Relaxed structures from a DFT study of N on Ge's site in Ge (Fd-3m)

They can include metastable forms and reference structures, such as a clean host or a free molecule. Learned potentials proposed many of the starting structures, and made any amorphous part.

A periodic cell (Ge255N, charge +1), relaxed in r2SCAN:
256
Lattice="-11.3521 11.3521 11.3521 11.3521 -11.3521 11.3521 11.3521 11.3521 -11.3521" pbc="T T T"
Ge 8.522 8.524 -8.523
Ge 7.099 7.104 -7.099
Ge 12.772 7.093 -7.093
Ge 9.932 9.985 -7.146
Ge 7.146 12.771 -7.147
Ge 8.515 5.681 -5.681
Ge 14.194 5.674 -5.67
Ge 5.68 8.519 -5.681
Ge 11.356 8.547 -5.708
Ge 8.522 11.361 -5.685
Ge 5.707 14.195 -5.708
Ge 7.096 4.26 -4.258
Ge 12.77 4.257 -4.257
Ge 4.261 7.1 -4.261
Ge 9.933 7.116 -4.278
Ge 7.099 9.938 -4.265
Ge 4.277 12.772 -4.278
Ge 8.514 2.84 -2.837
Ge 14.187 2.836 -2.837
Ge 2.769 2.873 -2.77
Ge 5.682 5.683 -2.845
Ge 11.351 5.688 -2.85
Ge 2.844 8.522 -2.845
Ge 8.515 8.52 -2.843
Ge 5.68 11.354 -2.843
Ge 2.849 14.191 -2.85
Ge 7.095 1.422 -1.416
Ge 4.266 4.264 -1.425
Ge 9.934 4.263 -1.424
Ge 15.607 4.254 -1.416
Ge 1.424 7.106 -1.425
Ge 7.096 7.096 -1.421
Ge 12.77 7.095 -1.419
Ge 4.257 9.935 -1.421
Ge 9.932 9.933 -1.419
Ge 1.424 12.773 -1.424
Ge 7.094 12.771 -1.419
Ge 4.256 15.609 -1.419
Ge 1.415 18.446 -1.416
Ge 1.23 1.607 -1.231
Ge 8.514 0 0.002
Ge 14.187 0 -0.001
Ge 2.769 0.068 0.035
Ge 19.932 0.068 -0.034
N -0.001 2.838 0.001
Ge 5.673 2.838 0.001
Ge 11.351 2.838 0.001
Ge 17.028 2.838 0.001
Ge 2.769 5.608 -0.034
Ge 8.514 5.676 -0.001
Ge 14.187 5.676 0.002
Ge -0.001 8.513 0.001
Ge 5.642 8.482 -0.005
Ge 11.351 8.514 0.001
Ge 8.501 11.34 0
Ge 2.837 11.354 -0.001
Ge -0.001 14.19 0.001
Ge 5.675 14.19 0.001
Ge 2.837 17.027 0.002
Ge -0.001 19.868 0.001
Ge -1.233 1.607 1.232
Ge 1.23 4.069 1.232
Ge 7.096 -1.42 1.422
Ge 12.77 -1.419 1.42
Ge 18.498 -1.367 1.419
Ge 4.266 1.412 1.426
Ge 9.934 1.413 1.425
Ge 15.607 1.422 1.417
Ge 7.095 4.254 1.417
Ge 12.768 4.263 1.425
Ge 18.435 4.264 1.426
Ge 4.204 7.043 1.419
Ge -1.427 7.106 1.426
Ge 9.932 7.095 1.42
Ge 1.415 9.934 1.417
Ge 7.073 9.912 1.419
Ge -1.426 12.773 1.425
Ge 4.256 12.771 1.42
Ge 9.926 12.765 1.418
Ge 1.424 15.607 1.425
Ge -1.417 18.446 1.417
Ge 1.424 21.275 1.426
Ge 2.844 -2.846 2.846
Ge 8.515 -2.844 2.844
Ge 14.194 -2.832 2.837
Ge 5.682 -0.007 2.846
Ge 17.037 0.009 2.829
Ge 0.033 0.068 2.771
Ge 2.769 2.804 2.771
Ge 8.514 2.836 2.839
Ge 14.187 2.84 2.839
Ge -2.772 2.873 2.771
Ge -0.036 5.608 2.771
Ge 5.665 5.667 2.829
Ge -2.846 8.522 2.846
Ge 2.828 8.504 2.829
Ge 8.507 8.509 2.837
Ge 5.669 11.347 2.837
Ge -0.003 11.354 2.839
Ge 11.349 11.352 2.837
Ge 8.513 14.188 2.837
Ge 0.001 17.027 2.839
Ge 11.351 -0.012 2.851
Ge 11.35 5.688 2.851
Ge -2.851 14.191 2.851
Ge 2.849 14.19 2.851
Ge 4.204 4.257 4.206
Ge 1.418 7.043 4.206
Ge 7.099 -4.262 4.266
Ge 12.772 -4.256 4.256
Ge 4.261 -1.424 4.262
Ge 9.933 -1.44 4.279
Ge 15.616 -1.414 4.253
Ge 1.424 1.412 4.268
Ge 7.096 1.417 4.259
Ge 12.77 1.419 4.258
Ge -1.427 4.264 4.268
Ge 9.932 4.257 4.258
Ge 15.606 4.26 4.259
Ge -4.263 7.1 4.262
Ge 7.085 7.09 4.253
Ge 12.769 7.116 4.279
Ge -1.423 9.935 4.259
Ge 4.251 9.925 4.253
Ge 9.929 9.932 4.256
Ge -4.279 12.772 4.279
Ge 1.418 12.771 4.258
Ge 7.093 12.769 4.256
Ge -1.42 15.609 4.258
Ge 4.277 15.608 4.279
Ge 5.642 2.833 5.644
Ge -0.006 8.482 5.644
Ge 8.522 -5.685 5.686
Ge 14.196 -5.669 5.669
Ge 11.356 -2.87 5.709
Ge 5.68 -2.843 5.682
Ge 2.844 -0.007 5.684
Ge 8.515 -0.005 5.682
Ge 14.194 0.002 5.671
Ge -0.001 2.838 5.675
Ge 11.351 2.838 5.677
Ge -2.846 5.683 5.684
Ge 2.828 5.667 5.667
Ge 8.507 5.674 5.671
Ge 14.187 5.682 5.682
Ge -5.682 8.519 5.682
Ge 5.67 8.509 5.671
Ge 11.346 8.547 5.709
Ge 2.835 11.347 5.671
Ge 8.506 11.345 5.669
Ge -2.845 11.354 5.682
Ge -5.71 14.195 5.709
Ge -0.001 14.19 5.677
Ge 5.707 14.185 5.709
Ge 7.146 -7.095 7.148
Ge 4.264 -4.262 7.1
Ge 9.932 -4.309 7.148
Ge 1.42 -1.42 7.098
Ge 7.099 -1.427 7.1
Ge 12.772 -1.417 7.094
Ge -1.417 1.422 7.097
Ge 4.257 1.417 7.098
Ge 9.932 1.419 7.096
Ge -4.259 4.26 7.098
Ge 1.415 4.254 7.097
Ge 7.073 4.256 7.075
Ge 12.77 4.257 7.096
Ge -7.101 7.104 7.101
Ge -1.423 7.096 7.098
Ge 4.251 7.09 7.087
Ge 9.929 7.093 7.094
Ge -4.267 9.938 7.101
Ge 1.417 9.912 7.075
Ge 7.089 9.928 7.091
Ge -7.148 12.771 7.148
Ge -1.42 12.771 7.096
Ge 4.254 12.769 7.094
Ge 9.925 12.765 7.085
Ge 5.684 -5.685 8.524
Ge 2.842 -2.843 8.517
Ge 8.522 -2.848 8.524
Ge 0.001 0 8.516
Ge 5.68 -0.005 8.517
Ge 11.353 0.002 8.515
Ge -2.839 2.84 8.516
Ge 2.837 2.836 8.516
Ge 8.501 2.838 8.502
Ge -5.683 5.682 8.517
Ge -0.003 5.676 8.516
Ge 5.669 5.674 8.509
Ge 11.349 5.675 8.515
Ge -8.524 8.524 8.524
Ge -2.845 8.52 8.517
Ge 2.835 8.509 8.509
Ge 8.506 8.506 8.507
Ge -0.002 11.34 8.502
Ge 5.667 11.345 8.507
Ge -5.687 11.361 8.524
Ge 8.58 -8.549 8.582
Ge 11.385 -5.744 8.582
Ge 7.146 -4.309 9.934
Ge 4.277 -1.44 9.935
Ge 9.935 -1.418 9.937
Ge 1.424 1.413 9.936
Ge 7.094 1.419 9.933
Ge -1.426 4.263 9.936
Ge 4.256 4.257 9.934
Ge 9.926 4.255 9.928
Ge -4.279 7.116 9.935
Ge 1.418 7.095 9.934
Ge 7.093 7.093 9.931
Ge -1.42 9.933 9.933
Ge 4.254 9.932 9.931
Ge 9.925 9.923 9.927
Ge -7.148 9.985 9.934
Ge 1.416 12.765 9.928
Ge 7.083 12.765 9.927
Ge 10.119 -7.283 10.121
Ge 5.707 8.547 11.347
Ge 8.58 -5.744 11.387
Ge 5.707 -2.87 11.358
Ge 2.849 -0.012 11.353
Ge 8.513 0.002 11.354
Ge -0.001 2.838 11.353
Ge 5.675 2.838 11.353
Ge -2.851 5.688 11.353
Ge 2.849 5.688 11.352
Ge 8.513 5.675 11.351
Ge -5.71 8.547 11.358
Ge -0.001 8.514 11.353
Ge 4.254 -4.256 12.774
Ge 1.418 -1.419 12.772
Ge 7.093 -1.417 12.774
Ge 4.256 1.419 12.772
Ge -4.258 4.257 12.772
Ge 1.424 4.263 12.77
Ge 7.094 4.257 12.772
Ge -7.095 7.093 12.774
Ge -1.42 7.095 12.772
Ge 4.277 7.116 12.771
Ge 5.667 -5.669 14.198
Ge 2.835 -2.832 14.196
Ge 5.669 0.002 14.196
Ge 2.837 2.84 14.189
Ge -5.672 5.674 14.196
Ge 0.001 5.676 14.189
Ge 5.68 5.681 14.189
Ge 4.251 -1.414 15.618
Ge 1.415 1.422 15.608
Ge -1.417 4.254 15.608
Ge 4.257 4.26 15.608
Ge 2.828 0.009 17.038
Ge -0.001 2.838 17.03
Ge 1.424 4.264 18.437
Ge 1.418 -1.367 18.5
Ge -0.036 0.068 19.934

A periodic cell (Ge255N, net moment 1 μB), relaxed in r2SCAN:
256
Lattice="-11.3521 11.3521 11.3521 11.3521 -11.3521 11.3521 11.3521 11.3521 -11.3521" pbc="T T T"
Ge 12.771 9.929 -9.929
Ge 8.516 8.511 -8.511
Ge 14.189 8.504 -8.504
Ge 7.097 7.092 -7.092
Ge 12.773 7.077 -7.077
Ge 9.932 9.931 -7.095
Ge 8.517 5.673 -5.672
Ge 5.678 8.511 -5.674
Ge 11.352 8.51 -5.672
Ge 8.484 11.349 -5.705
Ge 14.192 5.647 -5.647
Ge 7.102 4.252 -4.252
Ge 4.259 7.095 -4.257
Ge 9.938 7.087 -4.252
Ge 7.095 9.931 -4.257
Ge 9.914 12.769 -4.275
Ge 7.089 15.604 -4.265
Ge 12.775 4.209 -4.209
Ge 8.525 2.831 -2.83
Ge 14.206 2.77 -2.769
Ge 5.68 5.673 -2.837
Ge 11.359 5.665 -2.83
Ge 2.839 8.515 -2.838
Ge 8.517 8.51 -2.837
Ge 5.675 11.351 -2.838
Ge 11.342 11.352 -2.848
Ge 2.836 14.19 -2.838
Ge 8.51 14.189 -2.842
Ge 5.675 17.025 -2.842
Ge 7.097 1.416 -1.416
Ge 18.446 1.423 -1.423
Ge 9.981 4.209 -1.414
Ge 4.257 4.257 -1.419
Ge 15.613 4.257 -1.423
Ge 1.418 7.095 -1.419
Ge 7.113 7.077 -1.417
Ge 12.773 7.093 -1.416
Ge 4.261 9.929 -1.418
Ge 9.933 9.932 -1.419
Ge 7.095 12.771 -1.419
Ge 4.257 15.609 -1.419
Ge 1.418 18.447 -1.419
Ge 12.957 1.233 -1.232
Ge 2.837 0 0
Ge 8.52 0 0
N 14.189 0 0
Ge 19.859 0 0
Ge -0.001 2.838 -0.001
Ge 5.676 2.838 0.001
Ge 11.42 2.77 0.017
Ge 16.959 2.77 -0.016
Ge 8.543 5.647 0.003
Ge 2.837 5.676 0
Ge 14.19 5.67 0
Ge 5.686 8.504 0
Ge 11.352 8.514 0.001
Ge 2.838 11.352 0
Ge 8.514 11.352 0
Ge 5.685 14.2 0.001
Ge 2.837 17.028 0
Ge -0.001 19.867 0.001
Ge 12.957 -1.233 1.233
Ge 15.422 1.233 1.233
Ge 7.097 -1.416 1.417
Ge 18.446 -1.423 1.424
Ge 4.256 1.423 1.423
Ge 9.933 1.423 1.424
Ge 21.282 1.416 1.417
Ge 18.398 4.209 1.415
Ge 1.418 4.257 1.42
Ge 7.095 4.257 1.421
Ge 12.766 4.257 1.424
Ge 4.257 7.095 1.42
Ge 9.932 7.094 1.421
Ge 15.606 7.093 1.417
Ge 1.414 9.929 1.419
Ge 7.095 9.933 1.42
Ge 12.766 9.934 1.423
Ge -1.42 12.772 1.42
Ge 4.261 12.775 1.419
Ge 1.418 15.609 1.42
Ge -1.42 18.447 1.421
Ge 8.525 -2.831 2.831
Ge 14.206 -2.77 2.77
Ge -0.001 -0.001 2.838
Ge 5.676 0.001 2.838
Ge 11.42 0.017 2.77
Ge 16.959 -0.016 2.77
Ge 2.838 2.848 2.848
Ge 8.511 2.841 2.841
Ge 14.173 2.77 2.77
Ge 19.854 2.831 2.831
Ge -0.005 5.673 2.837
Ge 5.675 5.68 2.843
Ge 11.349 5.678 2.841
Ge 17.02 5.665 2.831
Ge 2.836 8.515 2.839
Ge 8.51 8.515 2.843
Ge 0 11.351 2.839
Ge 5.675 11.353 2.839
Ge 11.342 11.352 2.848
Ge -2.835 14.189 2.843
Ge 2.839 14.19 2.839
Ge 0 17.025 2.843
Ge 12.775 -4.209 4.209
Ge 9.981 -1.415 4.209
Ge 18.398 1.415 4.209
Ge 15.604 4.209 4.209
Ge 7.103 -4.252 4.252
Ge 4.257 -1.419 4.257
Ge 15.613 -1.423 4.257
Ge 1.418 1.419 4.257
Ge 7.095 1.421 4.258
Ge 12.766 1.423 4.257
Ge -1.428 4.252 4.252
Ge 4.254 4.275 4.275
Ge 9.93 4.26 4.26
Ge 1.416 7.095 4.258
Ge 7.089 7.1 4.265
Ge 12.768 7.094 4.258
Ge -1.42 9.931 4.258
Ge 4.254 9.936 4.26
Ge 9.914 9.935 4.276
Ge -4.239 12.769 4.275
Ge 1.421 12.769 4.259
Ge 7.095 12.773 4.258
Ge -1.414 15.604 4.265
Ge 4.259 15.609 4.258
Ge 14.192 -5.647 5.647
Ge 8.543 0.002 5.647
Ge 14.187 5.647 5.647
Ge 8.517 -5.673 5.673
Ge 5.68 -2.837 5.673
Ge 11.359 -2.831 5.665
Ge 2.837 0 5.676
Ge 14.19 0 5.67
Ge -0.005 2.837 5.673
Ge 5.675 2.842 5.68
Ge 11.349 2.841 5.679
Ge 17.02 2.831 5.665
Ge -2.842 5.673 5.673
Ge 2.835 5.705 5.705
Ge 8.51 5.68 5.68
Ge -0.004 8.511 5.674
Ge 5.668 8.522 5.688
Ge 11.347 8.515 5.68
Ge -2.81 11.35 5.705
Ge 2.837 11.352 5.683
Ge 8.484 11.355 5.705
Ge -5.672 14.189 5.68
Ge 0.007 14.183 5.688
Ge 5.678 14.193 5.674
Ge 7.097 -7.092 7.093
Ge 12.772 -7.077 7.077
Ge 4.259 -4.258 7.095
Ge 9.938 -4.252 7.087
Ge 1.418 -1.42 7.095
Ge 7.113 -1.417 7.077
Ge 12.773 -1.416 7.093
Ge 4.257 1.42 7.095
Ge 9.932 1.421 7.095
Ge 15.606 1.416 7.093
Ge 1.416 4.258 7.095
Ge 7.089 4.265 7.1
Ge 12.768 4.257 7.095
Ge -1.422 7.092 7.093
Ge 4.252 7.143 7.144
Ge 9.924 7.1 7.1
Ge 15.607 7.077 7.077
Ge -4.257 9.931 7.095
Ge 1.414 9.929 7.096
Ge 7.046 9.938 7.144
Ge -7.095 12.772 7.095
Ge -1.371 12.767 7.144
Ge 4.261 12.775 7.096
Ge 8.516 -8.511 8.511
Ge 14.189 -8.504 8.504
Ge 5.678 -5.674 8.511
Ge 11.352 -5.673 8.51
Ge 2.839 -2.838 8.515
Ge 8.517 -2.837 8.51
Ge 5.686 0 8.504
Ge 11.352 0.001 8.514
Ge 2.836 2.838 8.515
Ge 8.51 2.843 8.515
Ge -0.003 5.674 8.511
Ge 5.668 5.688 8.522
Ge 11.347 5.68 8.515
Ge -2.841 8.511 8.511
Ge 8.502 8.522 8.522
Ge 14.19 8.504 8.504
Ge -5.676 11.351 8.515
Ge 2.821 8.582 8.583
Ge 0.068 11.336 8.583
Ge 5.607 11.369 8.583
Ge 12.771 -9.929 9.929
Ge 9.932 -7.095 9.931
Ge 7.095 -4.258 9.931
Ge 4.261 -1.418 9.929
Ge 9.933 -1.419 9.933
Ge 1.414 1.418 9.929
Ge 7.095 1.42 9.933
Ge 12.766 1.423 9.934
Ge -1.42 4.258 9.931
Ge 4.254 4.259 9.936
Ge 9.914 4.275 9.935
Ge -4.257 7.095 9.931
Ge 1.414 7.095 9.929
Ge 7.046 7.143 9.938
Ge -7.096 9.929 9.929
Ge -1.419 9.929 9.929
Ge 9.93 9.936 9.936
Ge 4.07 10.119 10.12
Ge 8.484 -5.705 11.35
Ge -2.81 5.705 11.35
Ge 0.067 8.582 11.336
Ge 5.675 -2.838 11.351
Ge 11.342 -2.848 11.353
Ge 2.837 0 11.352
Ge 8.514 0 11.352
Ge 0 2.838 11.351
Ge 5.675 2.839 11.353
Ge 11.342 2.848 11.352
Ge 2.837 5.682 11.352
Ge 8.484 5.705 11.355
Ge -5.676 8.515 11.351
Ge 5.607 8.582 11.369
Ge 9.914 -4.275 12.769
Ge 7.095 -1.42 12.772
Ge -1.42 1.42 12.772
Ge 4.261 1.418 12.775
Ge -4.239 4.275 12.769
Ge 1.421 4.259 12.769
Ge 7.095 4.258 12.773
Ge -7.095 7.095 12.772
Ge -1.371 7.143 12.767
Ge 4.261 7.095 12.776
Ge 2.836 -2.838 14.19
Ge 8.51 -2.842 14.19
Ge 5.685 0 14.2
Ge -2.835 2.842 14.19
Ge 2.839 2.838 14.19
Ge -5.672 5.679 14.19
Ge 0.007 5.688 14.183
Ge 5.678 5.674 14.193
Ge 7.089 -4.265 15.604
Ge 4.257 -1.42 15.609
Ge 1.418 1.42 15.609
Ge -1.415 4.265 15.604
Ge 4.259 4.258 15.61
Ge 5.675 -2.842 17.025
Ge 2.837 0 17.028
Ge 0 2.842 17.025
Ge 1.418 -1.419 18.447
Ge -1.42 1.421 18.447
Ge -0.001 0.001 19.867

A periodic cell (Ge255N, charge -1), relaxed in r2SCAN:
256
Lattice="-11.3521 11.3521 11.3521 11.3521 -11.3521 11.3521 11.3521 11.3521 -11.3521" pbc="T T T"
Ge 8.529 8.536 -8.506
Ge 7.106 7.109 -7.1
Ge 12.77 7.105 -7.095
Ge 9.98 9.975 -7.128
Ge 7.093 12.771 -7.095
Ge 8.516 5.684 -5.677
Ge 14.188 5.683 -5.672
Ge 11.356 8.539 -5.681
Ge 5.723 8.562 -5.675
Ge 8.633 11.477 -5.702
Ge 5.682 14.198 -5.668
Ge 7.097 4.263 -4.258
Ge 4.287 7.125 -4.258
Ge 9.943 7.108 -4.267
Ge 7.18 10.015 -4.275
Ge 4.26 12.772 -4.259
Ge 12.778 4.26 -4.249
Ge 8.528 8.537 -2.852
Ge 2.836 2.841 -2.831
Ge 14.207 2.842 -2.822
Ge 5.68 5.684 -2.836
Ge 11.353 5.684 -2.841
Ge 2.84 8.512 -2.831
Ge 5.692 11.359 -2.846
Ge 5.647 17.044 -2.822
Ge 9.951 10.015 -1.504
Ge 1.418 1.419 -1.408
Ge 12.773 1.422 -1.418
Ge 18.458 1.414 -1.405
Ge 4.259 4.261 -1.412
Ge 9.934 4.263 -1.422
Ge 15.639 4.256 -1.389
Ge 1.424 7.084 -1.405
Ge 7.103 7.112 -1.428
Ge 12.776 7.109 -1.43
Ge 4.267 9.936 -1.426
Ge 1.416 12.769 -1.418
Ge 7.096 12.779 -1.42
Ge 4.244 15.606 -1.413
Ge 8.517 0.008 0.001
Ge 19.881 0.008 0.022
Ge 0.004 2.833 0.025
Ge 5.686 2.833 -0.01
Ge 11.352 2.842 0
Ge 17.076 2.839 0.048
Ge 2.829 5.66 0.022
Ge 8.512 5.684 -0.004
Ge 14.193 5.683 -0.002
Ge -0.001 8.466 0.048
Ge 5.676 8.514 0
Ge 11.351 8.562 -0.048
Ge 2.84 11.35 -0.004
Ge 8.522 11.359 -0.016
Ge 5.674 14.193 0.001
Ge 2.83 17.025 0.001
Ge 12.772 -1.418 1.42
Ge 18.45 -1.418 1.42
Ge 4.273 1.408 1.402
Ge 9.931 1.426 1.422
Ge 15.613 1.417 1.419
Ge 7.088 4.261 1.417
Ge 12.772 4.263 1.416
Ge 4.256 7.091 1.42
Ge 9.934 7.125 1.389
Ge 1.42 9.928 1.419
Ge 7.102 9.936 1.408
Ge 4.256 12.77 1.42
Ge 1.411 15.61 1.422
Ge 7.088 15.606 1.432
Ge 4.258 18.436 1.418
Ge 1.43 21.268 1.402
Ge -1.372 1.386 1.461
Ge 1.451 4.21 1.462
Ge -1.401 7.009 1.501
Ge 8.517 -2.837 2.846
Ge 5.684 -0.011 2.827
Ge 11.349 0 2.838
Ge 17.028 0 2.838
Ge 8.507 2.841 2.839
Ge 14.191 2.839 2.836
Ge 5.653 5.66 2.847
Ge 11.348 5.692 2.821
Ge -2.83 8.497 2.845
Ge 2.838 8.513 2.838
Ge 8.507 8.512 2.835
Ge -0.001 11.351 2.836
Ge 5.68 11.35 2.835
Ge 11.351 11.35 2.837
Ge 2.838 14.192 2.838
Ge 8.516 14.185 2.841
Ge -0.004 17.035 2.839
Ge 5.675 17.025 2.846
Ge 0.118 0.019 2.857
Ge 2.818 2.72 2.858
Ge -2.719 2.812 2.964
Ge 0.025 5.557 2.964
Ge 4.274 -1.436 4.246
Ge 4.214 4.21 4.225
Ge 9.93 4.265 4.249
Ge -1.427 15.612 4.249
Ge 12.773 -4.256 4.26
Ge 9.931 -1.416 4.264
Ge 15.613 -1.419 4.255
Ge 7.084 1.419 4.257
Ge 12.771 1.417 4.255
Ge 15.612 4.255 4.258
Ge -4.256 7.094 4.265
Ge 1.418 7.096 4.258
Ge 7.081 7.084 4.252
Ge 12.768 7.096 4.255
Ge -1.417 9.929 4.258
Ge 4.256 9.928 4.255
Ge 9.927 9.93 4.255
Ge 1.42 12.771 4.255
Ge 7.093 12.769 4.26
Ge 4.253 15.61 4.264
Ge 1.278 1.558 4.397
Ge -1.307 4.144 4.605
Ge 2.818 0.019 5.558
Ge 14.207 -5.66 5.68
Ge 5.686 -2.849 5.671
Ge 11.352 -2.838 5.681
Ge 8.507 0.001 5.68
Ge 14.191 -0.002 5.677
Ge 5.65 2.833 5.671
Ge 11.347 2.833 5.671
Ge 2.712 5.557 5.651
Ge -2.854 5.691 5.718
Ge 8.505 5.673 5.675
Ge 14.187 5.673 5.671
Ge -5.678 8.515 5.679
Ge -0.008 8.507 5.684
Ge 5.628 8.466 5.677
Ge 11.347 8.514 5.676
Ge 8.497 11.335 5.68
Ge -2.836 11.355 5.671
Ge 2.839 11.351 5.677
Ge -5.676 14.194 5.676
Ge 0.004 14.194 5.671
Ge 5.676 14.19 5.681
N -0.514 3.352 6.19
Ge 1.451 -1.377 7.048
Ge 4.214 1.386 7.048
Ge -1.307 1.766 6.983
Ge 1.071 4.144 6.983
Ge 7.097 -7.096 7.101
Ge 12.779 -7.087 7.098
Ge 4.259 -4.251 7.099
Ge 9.934 -4.26 7.101
Ge 7.088 -1.422 7.099
Ge 12.772 -1.422 7.101
Ge 9.93 1.411 7.103
Ge 7.081 4.247 7.085
Ge 12.769 4.25 7.088
Ge -4.285 4.285 7.123
Ge 4.175 7.01 7.077
Ge -1.448 7.121 7.123
Ge 9.926 7.092 7.094
Ge 15.596 7.101 7.092
Ge -4.264 9.945 7.092
Ge 1.418 9.929 7.093
Ge 7.065 9.903 7.094
Ge 12.763 9.936 7.097
Ge -7.099 12.778 7.097
Ge -1.412 12.773 7.088
Ge 4.259 12.769 7.101
Ge 9.925 12.763 7.098
Ge 0.025 0.125 8.395
Ge 2.712 2.812 8.395
Ge 8.516 -8.515 8.522
Ge 5.68 -5.674 8.522
Ge 11.353 -5.679 8.522
Ge 2.829 -2.816 8.498
Ge 8.512 -2.842 8.522
Ge 5.654 0.008 8.498
Ge 11.348 -0.017 8.53
Ge 8.505 2.837 8.511
Ge 14.187 2.833 8.511
Ge -2.855 2.88 8.53
Ge -0.043 5.692 8.53
Ge 5.653 5.662 8.5
Ge 11.349 5.667 8.505
Ge -2.855 8.542 8.53
Ge 2.83 8.497 8.506
Ge 8.505 8.51 8.516
Ge 14.182 8.515 8.511
Ge 5.678 11.349 8.521
Ge -5.677 11.36 8.511
Ge 0.004 11.355 8.511
Ge 11.348 11.353 8.521
Ge -2.83 14.192 8.506
Ge 4.174 4.239 9.847
Ge 9.943 -7.106 9.946
Ge 4.256 -1.419 9.93
Ge 1.418 1.419 9.935
Ge 7.081 1.414 9.922
Ge 9.926 4.256 9.93
Ge -4.266 7.104 9.942
Ge 1.41 7.094 9.932
Ge 7.077 7.086 9.924
Ge 12.766 7.085 9.923
Ge -7.094 9.932 9.922
Ge -1.416 9.945 9.939
Ge 4.254 9.922 9.926
Ge 9.928 9.93 9.94
Ge -4.248 12.776 9.923
Ge 7.104 -4.266 9.95
Ge 9.934 -1.449 9.963
Ge -1.448 4.285 9.96
Ge 8.507 -0.003 11.35
Ge -0.008 2.846 11.346
Ge 5.627 2.839 11.304
Ge 2.83 5.668 11.336
Ge 8.505 5.678 11.348
Ge 11.357 8.503 11.341
Ge -8.503 11.341 11.344
Ge 2.839 11.349 11.348
Ge 8.528 -5.69 11.375
Ge 5.676 -2.839 11.352
Ge 2.838 0 11.352
Ge 11.347 2.838 11.352
Ge -2.855 5.692 11.38
Ge -5.681 8.519 11.357
Ge -0.003 8.515 11.353
Ge 5.675 8.514 11.352
Ge 7.065 4.256 12.741
Ge 4.267 -4.265 12.774
Ge 1.42 -1.419 12.767
Ge 7.102 -1.43 12.774
Ge -1.417 1.42 12.767
Ge 4.257 1.417 12.767
Ge 9.927 1.417 12.768
Ge 1.418 4.255 12.767
Ge -1.416 7.101 12.784
Ge 4.254 7.087 12.76
Ge 9.928 7.101 12.768
Ge -4.246 9.932 12.77
Ge 7.18 -7.113 12.853
Ge 5.692 -5.684 14.197
Ge 2.841 -2.842 14.188
Ge 5.68 -0.003 14.188
Ge 2.839 2.839 14.189
Ge 8.497 2.842 14.173
Ge 0.005 5.673 14.193
Ge 5.678 5.683 14.187
Ge -8.503 8.506 14.179
Ge 2.839 8.51 14.187
Ge 4.256 -1.418 15.608
Ge 1.42 1.417 15.609
Ge 7.093 1.422 15.607
Ge -1.412 4.25 15.611
Ge 4.259 4.263 15.607
Ge -4.247 7.085 15.614
Ge 2.838 0 17.031
Ge 0.004 2.833 17.033
Ge -2.83 5.667 17.03
